Relaxed structures from a DFT study of Mg at the Σ5 (210)[001] symmetric tilt grain boundary in fcc Rh

They can include metastable forms and reference structures, such as a clean host or a free molecule. Learned potentials proposed many of the starting structures, and made any amorphous part.

A periodic cell (MgRh149), relaxed in r2SCAN with the first 25 atoms held:
150
Lattice="9.5015 -4.2492 0 0 8.4984 0 0 0 26.248" pbc="T T T"
Rh 6.651 -1.635 1.146
Rh 0.95 2.614 1.146
Rh 4.751 2.614 1.146
Rh 8.551 2.614 1.146
Rh 2.85 6.863 1.146
Rh 8.551 -3.368 1.787
Rh 2.85 0.881 1.787
Rh 6.651 0.881 1.787
Rh 0.95 5.13 1.787
Rh 4.751 5.13 1.787
Rh 8.551 -3.421 24.378
Rh 2.85 0.828 24.378
Rh 6.651 0.828 24.378
Rh 0.95 5.077 24.378
Rh 4.751 5.077 24.378
Rh 6.651 -1.704 25.025
Rh 0.95 2.545 25.025
Rh 4.751 2.545 25.025
Rh 8.551 2.545 25.025
Rh 2.85 6.794 25.025
Rh 0.95 0.021 26.214
Rh 4.751 0.021 26.214
Rh 8.551 0.021 26.214
Rh 2.85 4.27 26.214
Rh 6.651 4.27 26.214
Rh 4.751 -0.819 2.691
Rh 8.552 -0.819 2.692
Rh 2.85 3.43 2.692
Rh 6.651 3.43 2.691
Rh 0.95 7.679 2.694
Rh 6.65 -2.541 3.575
Rh 0.95 1.707 3.576
Rh 4.75 1.708 3.575
Rh 8.551 1.708 3.574
Rh 2.85 5.958 3.574
Rh 2.85 0.024 4.375
Rh 6.65 0.024 4.375
Rh 0.949 4.271 4.373
Rh 4.751 4.273 4.374
Rh 8.55 4.273 4.375
Rh 4.75 -1.682 5.243
Rh 8.551 -1.682 5.245
Rh 2.849 2.568 5.245
Rh 6.65 2.567 5.243
Rh 0.949 6.816 5.247
Rh 0.95 0.873 6.124
Rh 4.75 0.872 6.119
Rh 8.551 0.872 6.119
Rh 2.851 5.122 6.12
Rh 6.652 5.122 6.118
Rh 2.85 -0.817 6.907
Rh 6.651 -0.817 6.905
Rh 0.95 3.434 6.911
Rh 4.749 3.432 6.905
Rh 8.55 3.432 6.908
Rh 8.555 -2.516 7.793
Rh 2.847 1.733 7.793
Rh 6.651 1.733 7.792
Rh 0.95 5.987 7.782
Rh 4.751 5.981 7.792
Rh 4.747 0.028 8.648
Rh 6.654 4.277 8.648
Rh 0.95 0.027 8.664
Rh 8.553 0.032 8.656
Rh 2.848 4.281 8.656
Rh 6.641 -1.662 9.442
Rh 4.759 2.587 9.442
Rh 0.95 2.603 9.472
Rh 8.552 2.594 9.455
Rh 2.848 6.843 9.455
Rh 8.549 -3.384 10.349
Rh 2.851 0.865 10.35
Rh 6.647 0.861 10.337
Rh 4.753 5.111 10.338
Rh 0.95 5.134 10.367
Rh 4.767 -0.824 11.239
Rh 8.533 -0.847 11.204
Rh 2.869 3.403 11.202
Rh 6.634 3.425 11.238
Rh 0.949 7.635 11.258
Rh 6.645 -2.554 11.897
Rh 0.949 1.674 11.896
Rh 4.756 1.695 11.897
Rh 8.514 1.706 11.901
Rh 2.887 5.956 11.901
Rh 2.866 -0.006 13.087
Rh 6.665 -0.018 13.088
Mg 0.95 4.238 13.081
Rh 4.739 4.231 13.089
Rh 8.537 4.245 13.088
Rh 6.646 -2.597 14.272
Rh 0.951 1.638 14.269
Rh 4.755 1.652 14.272
Rh 8.514 1.668 14.269
Rh 2.887 5.917 14.269
Rh 4.769 -0.86 14.926
Rh 6.635 3.39 14.926
Rh 0.951 7.602 14.907
Rh 8.535 -0.881 14.959
Rh 2.869 3.368 14.959
Rh 8.552 -3.423 15.814
Rh 2.851 0.826 15.815
Rh 6.648 0.821 15.827
Rh 0.95 5.097 15.8
Rh 4.754 5.07 15.827
Rh 6.642 -1.705 16.722
Rh 4.759 2.544 16.722
Rh 0.95 2.561 16.692
Rh 8.552 2.552 16.709
Rh 2.849 6.801 16.709
Rh 0.951 -0.016 17.501
Rh 4.749 -0.017 17.517
Rh 8.554 -0.012 17.509
Rh 2.849 4.237 17.509
Rh 6.654 4.233 17.516
Rh 8.555 -2.562 18.373
Rh 2.847 1.687 18.373
Rh 6.651 1.687 18.374
Rh 0.95 5.942 18.385
Rh 4.751 5.936 18.374
Rh 2.852 -0.866 19.258
Rh 6.652 -0.866 19.259
Rh 0.95 3.385 19.253
Rh 4.75 3.383 19.259
Rh 8.55 3.383 19.258
Rh 0.951 0.822 20.038
Rh 4.751 0.821 20.044
Rh 8.551 0.821 20.043
Rh 2.852 5.07 20.043
Rh 6.652 5.07 20.044
Rh 4.751 -1.733 20.924
Rh 8.552 -1.732 20.923
Rh 2.85 2.517 20.923
Rh 6.652 2.516 20.924
Rh 0.95 6.765 20.92
Rh 2.85 -0.03 21.792
Rh 6.651 -0.031 21.793
Rh 0.95 4.217 21.794
Rh 4.751 4.219 21.793
Rh 8.551 4.219 21.792
Rh 6.651 -2.597 22.588
Rh 0.951 1.652 22.587
Rh 4.752 1.652 22.588
Rh 8.552 1.653 22.588
Rh 2.851 5.902 22.588
Rh 4.751 -0.871 23.477
Rh 8.552 -0.871 23.476
Rh 2.851 3.378 23.476
Rh 6.652 3.378 23.476
Rh 0.951 7.626 23.473

A periodic cell (MgRh149), relaxed in r2SCAN with the first 25 atoms held:
150
Lattice="9.5015 -4.2492 0 0 8.4984 0 0 0 26.248" pbc="T T T"
Rh 6.651 -1.635 1.146
Rh 0.95 2.614 1.146
Rh 4.751 2.614 1.146
Rh 8.551 2.614 1.146
Rh 2.85 6.863 1.146
Rh 8.551 -3.368 1.787
Rh 2.85 0.881 1.787
Rh 6.651 0.881 1.787
Rh 0.95 5.13 1.787
Rh 4.751 5.13 1.787
Rh 8.551 -3.421 24.378
Rh 2.85 0.828 24.378
Rh 6.651 0.828 24.378
Rh 0.95 5.077 24.378
Rh 4.751 5.077 24.378
Rh 6.651 -1.704 25.025
Rh 0.95 2.545 25.025
Rh 4.751 2.545 25.025
Rh 8.551 2.545 25.025
Rh 2.85 6.794 25.025
Rh 0.95 0.021 26.214
Rh 4.751 0.021 26.214
Rh 8.551 0.021 26.214
Rh 2.85 4.27 26.214
Rh 6.651 4.27 26.214
Rh 4.751 -0.813 2.692
Rh 8.551 -0.813 2.693
Rh 2.85 3.436 2.692
Rh 6.651 3.436 2.693
Rh 0.95 7.685 2.692
Rh 6.65 -2.533 3.578
Rh 0.95 1.717 3.579
Rh 4.75 1.717 3.578
Rh 8.551 1.717 3.579
Rh 2.85 5.966 3.578
Rh 2.85 0.035 4.377
Rh 6.65 0.035 4.377
Rh 0.95 4.285 4.377
Rh 4.75 4.284 4.377
Rh 8.551 4.285 4.378
Rh 4.75 -1.667 5.247
Rh 8.551 -1.665 5.247
Rh 2.85 2.583 5.247
Rh 6.65 2.583 5.246
Rh 0.95 6.833 5.246
Rh 0.95 0.89 6.127
Rh 4.751 0.891 6.127
Rh 8.551 0.891 6.126
Rh 2.851 5.141 6.127
Rh 6.652 5.139 6.127
Rh 2.85 -0.796 6.912
Rh 6.651 -0.795 6.912
Rh 0.949 3.454 6.912
Rh 4.75 3.453 6.911
Rh 8.551 3.452 6.913
Rh 8.552 -2.491 7.796
Rh 2.849 1.757 7.795
Rh 6.652 1.758 7.796
Rh 0.95 6.007 7.795
Rh 4.753 6.007 7.795
Rh 0.947 0.056 8.667
Rh 4.75 0.057 8.662
Rh 8.551 0.059 8.667
Rh 2.851 4.307 8.662
Rh 6.654 4.306 8.667
Rh 6.652 -1.624 9.46
Rh 0.948 2.625 9.459
Rh 4.754 2.626 9.456
Rh 8.551 2.626 9.465
Rh 2.847 6.875 9.457
Rh 2.839 0.9 10.35
Rh 4.762 5.149 10.35
Rh 8.551 -3.343 10.353
Rh 6.648 0.899 10.353
Rh 0.952 5.148 10.353
Rh 4.743 -0.807 11.241
Rh 2.857 3.442 11.24
Rh 8.551 -0.792 11.271
Rh 6.653 3.453 11.261
Rh 0.947 7.702 11.261
Rh 6.665 -2.495 11.912
Rh 4.732 1.739 11.896
Rh 8.551 1.73 11.909
Rh 0.937 1.754 11.913
Rh 2.869 5.988 11.896
Rh 6.563 0.036 13.047
Rh 1.041 4.286 13.049
Rh 2.877 -0.039 13.084
Rh 4.725 4.208 13.086
Rh 8.552 4.292 13.093
Rh 6.568 -2.677 14.274
Rh 1.032 1.571 14.274
Rh 4.742 1.624 14.281
Rh 8.551 1.683 14.266
Rh 2.858 5.872 14.281
Mg 8.551 -0.942 14.639
Rh 4.764 -0.893 14.918
Rh 6.64 3.348 14.912
Rh 2.837 3.356 14.919
Rh 0.963 7.596 14.913
Rh 8.551 -3.457 15.801
Rh 2.87 0.798 15.845
Rh 6.668 0.798 15.807
Rh 0.933 5.047 15.807
Rh 4.73 5.047 15.846
Rh 6.659 -1.726 16.692
Rh 0.941 2.523 16.692
Rh 4.748 2.528 16.713
Rh 8.551 2.501 16.707
Rh 2.853 6.777 16.712
Rh 0.948 -0.043 17.499
Rh 4.759 -0.048 17.509
Rh 8.551 -0.047 17.494
Rh 2.842 4.201 17.51
Rh 6.654 4.207 17.499
Rh 8.551 -2.581 18.357
Rh 2.854 1.663 18.384
Rh 6.654 1.659 18.373
Rh 0.947 5.908 18.373
Rh 4.746 5.912 18.384
Rh 6.655 -0.888 19.246
Rh 0.946 3.361 19.246
Rh 2.848 -0.887 19.257
Rh 4.753 3.363 19.257
Rh 8.551 3.362 19.255
Rh 0.948 0.804 20.035
Rh 4.751 0.802 20.033
Rh 2.85 5.052 20.033
Rh 6.654 5.053 20.036
Rh 8.552 0.807 20.052
Rh 4.751 -1.745 20.924
Rh 8.551 -1.744 20.918
Rh 2.85 2.505 20.924
Rh 6.648 2.505 20.923
Rh 0.953 6.754 20.923
Rh 2.851 -0.04 21.792
Rh 6.649 -0.041 21.792
Rh 0.952 4.208 21.791
Rh 4.75 4.209 21.792
Rh 8.551 4.21 21.79
Rh 6.651 -2.604 22.585
Rh 0.951 1.645 22.585
Rh 4.751 1.644 22.586
Rh 8.552 1.642 22.581
Rh 2.851 5.894 22.587
Rh 4.75 -0.875 23.476
Rh 8.552 -0.877 23.476
Rh 2.852 3.373 23.476
Rh 6.652 3.374 23.475
Rh 0.95 7.623 23.475

A periodic cell (MgRh149), relaxed in r2SCAN with the first 25 atoms held:
150
Lattice="9.5015 -4.2492 0 0 8.4984 0 0 0 26.248" pbc="T T T"
Rh 6.651 -1.635 1.146
Rh 0.95 2.614 1.146
Rh 4.751 2.614 1.146
Rh 8.551 2.614 1.146
Rh 2.85 6.863 1.146
Rh 8.551 -3.368 1.787
Rh 2.85 0.881 1.787
Rh 6.651 0.881 1.787
Rh 0.95 5.13 1.787
Rh 4.751 5.13 1.787
Rh 8.551 -3.421 24.378
Rh 2.85 0.828 24.378
Rh 6.651 0.828 24.378
Rh 0.95 5.077 24.378
Rh 4.751 5.077 24.378
Rh 6.651 -1.704 25.025
Rh 0.95 2.545 25.025
Rh 4.751 2.545 25.025
Rh 8.551 2.545 25.025
Rh 2.85 6.794 25.025
Rh 0.95 0.021 26.214
Rh 4.751 0.021 26.214
Rh 8.551 0.021 26.214
Rh 2.85 4.27 26.214
Rh 6.651 4.27 26.214
Rh 4.75 -0.822 2.691
Rh 8.552 -0.824 2.691
Rh 2.852 3.428 2.691
Rh 6.651 3.428 2.692
Rh 0.95 7.676 2.692
Rh 6.65 -2.546 3.578
Rh 0.95 1.703 3.578
Rh 4.751 1.702 3.576
Rh 8.551 1.7 3.581
Rh 2.85 5.951 3.576
Rh 2.85 0.016 4.375
Rh 6.648 0.015 4.375
Rh 0.952 4.265 4.375
Rh 4.75 4.266 4.375
Rh 8.551 4.267 4.377
Rh 4.751 -1.691 5.244
Rh 8.551 -1.69 5.249
Rh 2.849 2.558 5.243
Rh 6.647 2.558 5.244
Rh 0.953 6.808 5.243
Rh 0.948 0.859 6.127
Rh 4.751 0.857 6.13
Rh 8.551 0.863 6.109
Rh 2.85 5.107 6.13
Rh 6.654 5.109 6.127
Rh 2.847 -0.833 6.907
Rh 6.655 -0.835 6.917
Rh 0.946 3.414 6.917
Rh 4.753 3.416 6.907
Rh 8.551 3.416 6.909
Rh 8.552 -2.53 7.809
Rh 2.855 1.714 7.781
Rh 6.655 1.709 7.792
Rh 0.947 5.959 7.792
Rh 4.746 5.963 7.782
Rh 0.947 0.007 8.666
Rh 4.758 0.001 8.655
Rh 8.552 0.003 8.671
Rh 2.842 4.251 8.654
Rh 6.654 4.257 8.666
Rh 6.659 -1.676 9.471
Rh 8.551 2.548 9.455
Rh 0.941 2.573 9.471
Rh 4.75 2.576 9.451
Rh 2.852 6.825 9.452
Rh 2.87 0.844 10.318
Rh 4.731 5.093 10.318
Rh 8.551 -3.41 10.365
Rh 6.667 0.844 10.358
Rh 0.933 5.093 10.358
Rh 4.759 -0.853 11.243
Rh 2.842 3.395 11.242
Rh 6.639 3.39 11.252
Rh 0.963 7.639 11.252
Mg 8.551 -0.894 11.512
Rh 6.565 -2.627 11.893
Rh 1.036 1.623 11.893
Rh 4.745 1.668 11.889
Rh 8.552 1.741 11.906
Rh 2.856 5.917 11.889
Rh 2.871 -0.037 13.092
Rh 6.554 0.018 13.12
Rh 4.731 4.211 13.092
Rh 1.049 4.265 13.12
Rh 8.553 4.296 13.079
Rh 6.663 -2.546 14.261
Rh 0.938 1.703 14.262
Rh 4.729 1.693 14.274
Rh 8.551 1.67 14.259
Rh 2.872 5.943 14.274
Rh 4.744 -0.847 14.927
Rh 8.553 -0.837 14.895
Rh 2.859 3.402 14.927
Rh 6.658 3.409 14.902
Rh 0.946 7.657 14.902
Rh 8.551 -3.389 15.813
Rh 2.839 0.855 15.818
Rh 6.646 0.853 15.812
Rh 0.954 5.102 15.812
Rh 4.762 5.104 15.818
Rh 6.653 -1.673 16.707
Rh 0.948 2.576 16.707
Rh 4.754 2.577 16.709
Rh 8.551 2.575 16.697
Rh 2.847 6.826 16.709
Rh 0.947 0.006 17.499
Rh 4.75 0.007 17.505
Rh 8.551 0.009 17.499
Rh 2.852 4.257 17.504
Rh 6.655 4.255 17.499
Rh 8.551 -2.542 18.371
Rh 2.849 1.707 18.372
Rh 6.652 1.707 18.371
Rh 0.949 5.956 18.371
Rh 4.753 5.956 18.372
Rh 2.85 -0.85 19.254
Rh 6.651 -0.848 19.254
Rh 0.949 3.401 19.253
Rh 4.751 3.399 19.254
Rh 8.551 3.398 19.251
Rh 0.95 0.835 20.036
Rh 4.751 0.836 20.037
Rh 8.552 0.835 20.037
Rh 2.851 5.085 20.037
Rh 6.652 5.084 20.037
Rh 4.751 -1.721 20.921
Rh 8.552 -1.72 20.921
Rh 2.85 2.529 20.921
Rh 6.651 2.529 20.922
Rh 0.951 6.778 20.922
Rh 2.85 -0.022 21.79
Rh 6.651 -0.021 21.79
Rh 0.951 4.228 21.79
Rh 4.75 4.228 21.79
Rh 8.552 4.228 21.789
Rh 6.651 -2.59 22.584
Rh 0.951 1.659 22.584
Rh 4.751 1.659 22.585
Rh 8.552 1.659 22.584
Rh 2.851 5.909 22.585
Rh 4.751 -0.866 23.475
Rh 8.552 -0.867 23.475
Rh 2.851 3.383 23.475
Rh 6.651 3.382 23.474
Rh 0.95 7.632 23.475

A periodic cell (MgRh149), relaxed in r2SCAN with the first 25 atoms held:
150
Lattice="9.5015 -4.2492 0 0 8.4984 0 0 0 26.248" pbc="T T T"
Rh 6.651 -1.635 1.146
Rh 0.95 2.614 1.146
Rh 4.751 2.614 1.146
Rh 8.551 2.614 1.146
Rh 2.85 6.863 1.146
Rh 8.551 -3.368 1.787
Rh 2.85 0.881 1.787
Rh 6.651 0.881 1.787
Rh 0.95 5.13 1.787
Rh 4.751 5.13 1.787
Rh 8.551 -3.421 24.378
Rh 2.85 0.828 24.378
Rh 6.651 0.828 24.378
Rh 0.95 5.077 24.378
Rh 4.751 5.077 24.378
Rh 6.651 -1.704 25.025
Rh 0.95 2.545 25.025
Rh 4.751 2.545 25.025
Rh 8.551 2.545 25.025
Rh 2.85 6.794 25.025
Rh 0.95 0.021 26.214
Rh 4.751 0.021 26.214
Rh 8.551 0.021 26.214
Rh 2.85 4.27 26.214
Rh 6.651 4.27 26.214
Rh 4.751 -0.815 2.69
Rh 8.549 -0.816 2.692
Rh 2.854 3.433 2.693
Rh 6.651 3.434 2.691
Rh 0.95 7.684 2.693
Rh 6.651 -2.538 3.574
Rh 0.95 1.716 3.582
Rh 4.75 1.711 3.574
Rh 8.549 1.713 3.578
Rh 2.853 5.962 3.578
Rh 2.848 0.03 4.38
Rh 6.649 0.027 4.385
Rh 0.95 4.285 4.361
Rh 4.752 4.277 4.385
Rh 8.554 4.279 4.38
Rh 4.748 -1.676 5.241
Rh 6.652 2.574 5.241
Rh 0.949 6.822 5.25
Rh 8.552 -1.677 5.251
Rh 2.849 2.573 5.25
Rh 0.95 0.888 6.145
Rh 4.761 0.872 6.11
Rh 8.548 0.876 6.13
Rh 2.854 5.125 6.13
Rh 6.64 5.121 6.11
Rh 2.85 -0.811 6.915
Rh 6.65 -0.816 6.916
Rh 0.95 3.449 6.905
Rh 4.751 3.434 6.916
Rh 8.552 3.438 6.915
Rh 8.539 -2.517 7.79
Rh 2.864 1.733 7.79
Rh 6.638 1.759 7.79
Rh 0.951 5.961 7.802
Rh 4.766 6.008 7.79
Rh 0.95 0.022 8.663
Rh 4.753 0.045 8.667
Rh 8.532 0.052 8.665
Rh 2.87 4.301 8.665
Rh 6.65 4.294 8.667
Rh 6.67 -1.64 9.462
Mg 0.95 2.627 9.451
Rh 4.732 2.608 9.461
Rh 8.548 2.61 9.461
Rh 2.854 6.859 9.461
Rh 6.648 0.885 10.35
Rh 8.547 -3.372 10.364
Rh 2.854 0.876 10.364
Rh 4.753 5.134 10.35
Rh 0.95 5.154 10.363
Rh 4.764 -0.823 11.264
Rh 8.54 -0.814 11.283
Rh 2.862 3.436 11.282
Rh 6.638 3.426 11.264
Rh 0.95 7.708 11.259
Rh 6.643 -2.532 11.907
Rh 0.95 1.721 11.902
Rh 4.76 1.719 11.907
Rh 8.543 1.717 11.899
Rh 2.858 5.967 11.899
Rh 2.864 -0.021 13.098
Rh 6.645 -0.004 13.115
Rh 0.951 4.245 13.079
Rh 4.759 4.245 13.115
Rh 8.54 4.228 13.099
Rh 6.649 -2.611 14.276
Rh 4.752 1.637 14.276
Rh 8.549 1.648 14.272
Rh 0.95 1.652 14.276
Rh 2.852 5.897 14.272
Rh 4.753 -0.878 14.915
Rh 8.551 -0.874 14.904
Rh 2.853 3.375 14.904
Rh 6.65 3.372 14.915
Rh 0.951 7.627 14.909
Rh 8.55 -3.427 15.819
Rh 2.851 0.822 15.819
Rh 6.653 0.822 15.822
Rh 0.95 5.076 15.814
Rh 4.748 5.072 15.822
Rh 6.652 -1.704 16.704
Rh 0.95 2.54 16.693
Rh 4.749 2.545 16.704
Rh 8.552 2.546 16.706
Rh 2.85 6.795 16.706
Rh 0.951 -0.022 17.503
Rh 4.751 -0.021 17.505
Rh 8.554 -0.022 17.501
Rh 2.849 4.227 17.501
Rh 6.651 4.228 17.505
Rh 8.553 -2.566 18.372
Rh 2.849 1.683 18.372
Rh 6.652 1.683 18.373
Rh 0.95 5.931 18.372
Rh 4.75 5.932 18.373
Rh 2.85 -0.872 19.253
Rh 6.651 -0.872 19.251
Rh 0.95 3.377 19.251
Rh 4.751 3.377 19.251
Rh 8.551 3.377 19.253
Rh 0.95 0.816 20.037
Rh 4.751 0.816 20.038
Rh 8.552 0.816 20.037
Rh 2.85 5.065 20.037
Rh 6.651 5.066 20.038
Rh 4.751 -1.735 20.922
Rh 8.552 -1.735 20.921
Rh 2.85 2.514 20.92
Rh 6.651 2.514 20.922
Rh 0.951 6.763 20.921
Rh 2.85 -0.033 21.79
Rh 6.651 -0.033 21.789
Rh 0.95 4.216 21.791
Rh 4.75 4.216 21.789
Rh 8.551 4.216 21.79
Rh 6.651 -2.599 22.585
Rh 0.951 1.65 22.585
Rh 4.751 1.65 22.585
Rh 8.552 1.651 22.585
Rh 2.851 5.899 22.585
Rh 4.751 -0.872 23.475
Rh 8.552 -0.872 23.475
Rh 2.851 3.377 23.475
Rh 6.651 3.377 23.474
Rh 0.95 7.626 23.475

A periodic cell (MgRh149), relaxed in r2SCAN with the first 25 atoms held:
150
Lattice="9.5015 -4.2492 0 0 8.4984 0 0 0 26.248" pbc="T T T"
Rh 6.651 -1.635 1.146
Rh 0.95 2.614 1.146
Rh 4.751 2.614 1.146
Rh 8.551 2.614 1.146
Rh 2.85 6.863 1.146
Rh 8.551 -3.368 1.787
Rh 2.85 0.881 1.787
Rh 6.651 0.881 1.787
Rh 0.95 5.13 1.787
Rh 4.751 5.13 1.787
Rh 8.551 -3.421 24.378
Rh 2.85 0.828 24.378
Rh 6.651 0.828 24.378
Rh 0.95 5.077 24.378
Rh 4.751 5.077 24.378
Rh 6.651 -1.704 25.025
Rh 0.95 2.545 25.025
Rh 4.751 2.545 25.025
Rh 8.551 2.545 25.025
Rh 2.85 6.794 25.025
Rh 0.95 0.021 26.214
Rh 4.751 0.021 26.214
Rh 8.551 0.021 26.214
Rh 2.85 4.27 26.214
Rh 6.651 4.27 26.214
Rh 4.751 -0.818 2.693
Rh 8.551 -0.818 2.692
Rh 2.851 3.431 2.693
Rh 6.651 3.431 2.693
Rh 0.95 7.68 2.693
Rh 6.651 -2.541 3.578
Rh 0.949 1.708 3.578
Rh 4.75 1.708 3.578
Rh 8.551 1.708 3.578
Rh 2.85 5.957 3.578
Rh 2.85 0.024 4.378
Rh 6.651 0.024 4.378
Rh 0.95 4.273 4.376
Rh 4.75 4.273 4.378
Rh 8.551 4.273 4.378
Rh 4.75 -1.681 5.246
Rh 8.551 -1.681 5.247
Rh 2.849 2.568 5.247
Rh 6.65 2.568 5.246
Rh 0.949 6.817 5.247
Rh 0.95 0.872 6.125
Rh 4.751 0.873 6.125
Rh 8.552 0.872 6.126
Rh 2.85 5.121 6.126
Rh 6.651 5.122 6.125
Rh 2.85 -0.817 6.912
Rh 6.651 -0.817 6.913
Rh 0.95 3.432 6.914
Rh 4.75 3.432 6.913
Rh 8.551 3.432 6.912
Rh 8.553 -2.515 7.794
Rh 2.849 1.735 7.794
Rh 6.652 1.734 7.793
Rh 0.95 5.983 7.794
Rh 4.751 5.983 7.794
Rh 0.95 0.029 8.663
Rh 4.751 0.03 8.66
Rh 8.553 0.029 8.664
Rh 2.848 4.278 8.664
Rh 6.651 4.279 8.66
Rh 6.652 -1.654 9.46
Rh 0.949 2.591 9.47
Rh 4.749 2.595 9.46
Rh 8.552 2.596 9.458
Rh 2.85 6.845 9.458
Rh 8.549 -3.381 10.347
Rh 2.852 0.869 10.347
Rh 6.652 0.869 10.343
Rh 4.748 5.118 10.343
Rh 0.949 5.122 10.351
Rh 4.751 -0.834 11.25
Rh 6.65 3.415 11.249
Rh 8.55 -0.831 11.26
Rh 2.852 3.419 11.26
Rh 0.95 7.671 11.255
Rh 6.649 -2.558 11.894
Rh 0.95 1.702 11.892
Rh 4.753 1.691 11.895
Rh 8.549 1.7 11.897
Rh 2.852 5.95 11.897
Rh 2.864 -0.021 13.081
Rh 6.644 -0.003 13.06
Rh 0.951 4.24 13.096
Rh 4.76 4.247 13.061
Rh 8.538 4.228 13.079
Rh 6.643 -2.587 14.265
Rh 0.949 1.667 14.266
Rh 4.756 1.662 14.265
Rh 8.541 1.664 14.27
Rh 2.858 5.913 14.27
Rh 4.766 -0.87 14.901
Rh 8.541 -0.858 14.881
Rh 2.862 3.391 14.882
Rh 6.636 3.379 14.899
Rh 0.95 7.663 14.905
Rh 8.547 -3.423 15.802
Rh 2.853 0.826 15.802
Rh 6.647 0.835 15.816
Rh 0.949 5.104 15.802
Rh 4.753 5.084 15.816
Rh 6.67 -1.693 16.703
Mg 0.95 2.577 16.712
Rh 4.73 2.556 16.703
Rh 8.547 2.558 16.703
Rh 2.853 6.806 16.704
Rh 0.95 -0.031 17.504
Rh 4.752 -0.009 17.499
Rh 8.531 -0.001 17.501
Rh 2.87 4.248 17.502
Rh 6.65 4.241 17.499
Rh 8.539 -2.571 18.376
Rh 2.862 1.679 18.377
Rh 6.637 1.706 18.376
Rh 0.949 5.907 18.365
Rh 4.765 5.955 18.376
Rh 6.651 -0.872 19.248
Rh 4.75 3.377 19.249
Rh 8.552 3.382 19.25
Rh 2.85 -0.868 19.25
Rh 0.949 3.394 19.26
Rh 0.951 0.83 20.019
Rh 8.547 0.819 20.034
Rh 2.854 5.068 20.034
Rh 4.761 0.814 20.052
Rh 6.64 5.064 20.052
Rh 4.749 -1.731 20.926
Rh 8.553 -1.732 20.917
Rh 2.849 2.518 20.918
Rh 6.652 2.518 20.926
Rh 0.95 6.767 20.918
Rh 2.848 -0.028 21.787
Rh 6.649 -0.031 21.782
Rh 0.95 4.227 21.807
Rh 4.752 4.219 21.782
Rh 8.553 4.221 21.788
Rh 6.652 -2.596 22.589
Rh 0.95 1.657 22.581
Rh 4.75 1.653 22.589
Rh 8.549 1.654 22.585
Rh 2.853 5.904 22.585
Rh 4.751 -0.869 23.477
Rh 8.549 -0.87 23.475
Rh 2.854 3.379 23.475
Rh 6.651 3.38 23.477
Rh 0.951 7.63 23.474
